Relaxed point defects in In2AlN3 (Cmc21)

Each is one defect in a periodic cell, named by the atoms that it adds and removes. Nearby atoms may have rearranged, and its site needn't be the most stable one. Unless it was free, the lattice is the bulk crystal's, which may come from another functional.

Mg in place of one Al atom (Al11In24MgN36, charge +1), loosely relaxed in r2SCAN:
72
Lattice="10.2064 0 0 0 0 10.8834 5.1032 -8.8105 5.4417" pbc="T T T"
N 5.089 -0.781 0.811
In 3.471 -4.003 2.637
Al 10.21 -3.897 2.693
In 1.627 -1.228 2.676
In 8.466 -1.072 2.702
Al 5.058 -0.93 2.702
In 6.77 -3.968 2.759
N 11.77 -4.808 3.242
N 8.683 -4.803 3.298
N 3.531 -1.901 3.256
N 6.568 -1.895 3.288
N 5.092 -5.088 3.496
N 10.159 -2.174 3.524
Al 10.178 -7.882 5.436
In 6.747 -7.777 5.403
In 13.584 -7.839 5.392
Al 5.109 -4.954 5.382
In 11.88 -4.875 5.418
Al 10.2 -1.995 5.421
In 3.463 -1.925 5.435
In 6.748 -1.921 5.446
In 8.589 -4.844 5.459
N 1.55 -1.031 5.909
N 8.638 -6.942 6.014
N 11.71 -6.944 5.986
N 5.05 -6.689 6.023
N 3.584 -4.016 5.994
N 6.653 -4.027 5.977
N 8.659 -1.101 6.006
N 10.263 -3.695 6.238
N 5.093 -0.777 6.252
Mg 4.837 -6.91 7.965
In 3.441 -3.965 8.134
In 6.855 -3.941 8.133
Al 10.289 -3.828 8.134
In 1.682 -1.006 8.112
Al 5.117 -0.94 8.143
In 11.749 -6.931 8.159
In 8.511 -6.766 8.177
In 8.57 -1.048 8.166
N 11.797 -4.832 8.702
N 8.773 -4.71 8.717
N 3.584 -1.905 8.693
N 6.644 -1.888 8.717
N 13.535 -7.872 8.763
N 10.061 -8.04 8.976
N 6.504 -6.786 9.041
N 10.275 -2.131 8.966
N 5.681 -5.457 9.155
Al 10.167 -7.876 10.877
In 13.623 -7.819 10.895
In 11.868 -4.884 10.871
In 8.573 -4.843 10.874
Al 10.205 -2.006 10.86
In 3.461 -1.92 10.859
In 6.734 -1.947 10.89
In 6.729 -7.713 10.997
Al 5.208 -5.018 10.963
N 3.62 -4.034 11.303
N 11.715 -6.953 11.426
N 1.546 -1.054 11.446
N 8.648 -1.105 11.418
N 8.668 -6.918 11.47
N 6.688 -4.008 11.495
N 10.245 -3.706 11.69
N 5.029 -6.68 11.778
In 8.567 -6.879 13.62
In 11.835 -6.913 13.587
Al 5.067 -6.833 13.642
N 6.658 -7.754 14.12
N 13.723 -7.78 14.132
N 10.188 -8.056 14.428

Mg in place of one Al atom (Al23In48MgN72, charge -1), relaxed in r2SCAN:
144
Lattice="0 -11.7473 5.4417 10.2064 5.8737 5.4417 -10.2064 5.8737 5.4417" pbc="T T T"
Al 0 -3.867 2.707
In -1.665 -1.03 2.721
In 1.665 -1.03 2.72
In -3.472 1.907 2.719
In 3.472 1.907 2.72
Mg -0.001 2.009 2.707
N -1.658 1.001 3.306
N 1.658 1.001 3.305
N 0 -2.169 3.535
N 0 3.852 3.585
Al 0 -7.876 5.387
In -1.654 -4.849 5.439
In 1.654 -4.849 5.439
Al 0 -2.003 5.432
In -3.448 -1.911 5.436
In 3.448 -1.911 5.436
Al -5.109 0.936 5.429
Al 5.109 0.936 5.429
In -1.658 1.02 5.436
In 1.658 1.02 5.436
Al 0 3.904 5.442
In -6.75 3.96 5.442
In -3.444 3.955 5.438
In 3.444 3.956 5.438
In 6.751 3.96 5.442
N -1.541 -6.934 5.971
N 1.541 -6.935 5.971
N -3.565 -4.001 5.987
N 3.565 -4.001 5.988
N -1.541 -1.076 6.005
N 1.541 -1.076 6.005
N -6.649 1.87 5.991
N -3.575 1.874 6.003
N 3.575 1.874 6.003
N 6.649 1.87 5.991
N -8.66 4.797 5.981
N -1.552 4.818 6.023
N 1.552 4.818 6.023
N 8.66 4.798 5.982
N 0 -9.581 6.108
N 0 -3.712 6.252
N -5.102 -0.771 6.255
N 5.102 -0.771 6.255
N 0 2.176 6.251
N -5.098 5.103 6.253
N 5.098 5.102 6.253
Al -5.101 -6.807 8.149
Al 5.101 -6.807 8.148
Al 0 -3.865 8.149
Al -5.101 -0.934 8.15
Al 5.102 -0.934 8.15
Al 0 2.005 8.144
Al 0 7.88 8.147
In -1.645 -6.887 8.155
In 1.645 -6.887 8.154
In -6.753 -3.956 8.163
In -3.454 -3.95 8.159
In 3.454 -3.95 8.159
In 6.753 -3.956 8.162
In -8.548 -1.011 8.151
In -1.652 -1.019 8.167
In 1.652 -1.019 8.166
In 8.548 -1.011 8.151
In -6.747 1.912 8.162
In -3.451 1.916 8.165
In 3.451 1.917 8.165
In 6.747 1.911 8.162
Al -5.093 4.936 8.151
In -1.653 4.858 8.18
In 1.653 4.858 8.18
Al 5.094 4.936 8.151
In -3.442 7.792 8.159
In 3.443 7.792 8.159
N -3.563 -7.74 8.707
N 3.563 -7.739 8.707
N -1.551 -4.784 8.706
N 1.551 -4.785 8.706
N -6.644 -1.867 8.706
N -3.563 -1.865 8.714
N 3.563 -1.865 8.714
N 6.644 -1.867 8.707
N -8.662 1.073 8.706
N -1.54 1.07 8.715
N 1.541 1.069 8.715
N 8.662 1.074 8.706
N -6.624 3.985 8.71
N -3.556 4 8.719
N 3.556 4.001 8.719
N 6.624 3.985 8.71
N -1.536 6.949 8.716
N 1.537 6.949 8.716
N -5.101 -5.1 8.971
N 5.101 -5.1 8.971
N 0 -2.16 8.976
N -5.1 0.767 8.976
N 5.1 0.767 8.976
N 0 3.708 8.977
N -5.07 6.64 8.977
N 5.07 6.64 8.977
N 0 9.585 8.969
In -8.556 -4.852 10.879
Al -5.099 -4.939 10.868
In -1.651 -4.855 10.876
In 1.651 -4.855 10.876
Al 5.1 -4.939 10.868
In 8.556 -4.852 10.878
Al 0 -2.004 10.869
In -6.759 -1.917 10.884
In -3.453 -1.916 10.883
In 3.454 -1.916 10.883
In 6.759 -1.917 10.884
Al -5.103 0.934 10.87
Al 5.103 0.934 10.87
In -1.651 1.022 10.886
In 1.651 1.022 10.886
Al 0 3.872 10.87
In -3.456 3.957 10.885
In 3.456 3.957 10.885
In -1.651 6.901 10.883
In 1.651 6.901 10.884
Al 0 9.745 10.868
N -6.636 -4.002 11.422
N -3.558 -4.002 11.43
N 3.559 -4.002 11.43
N 6.636 -4.002 11.422
N -1.542 -1.069 11.428
N 1.542 -1.069 11.428
N -3.563 1.869 11.43
N 3.563 1.869 11.431
N -1.544 4.81 11.421
N 1.544 4.81 11.421
N 0 -3.709 11.693
N -5.103 -0.771 11.694
N 5.103 -0.771 11.694
N 0 2.166 11.691
N 0 8.039 11.694
In -1.653 -1.018 13.602
In 1.653 -1.018 13.602
Al 0 2.007 13.59
N -3.562 -1.867 14.15
N 3.562 -1.867 14.15
N -1.548 1.067 14.129
N 1.548 1.067 14.13
N 0 3.734 14.37
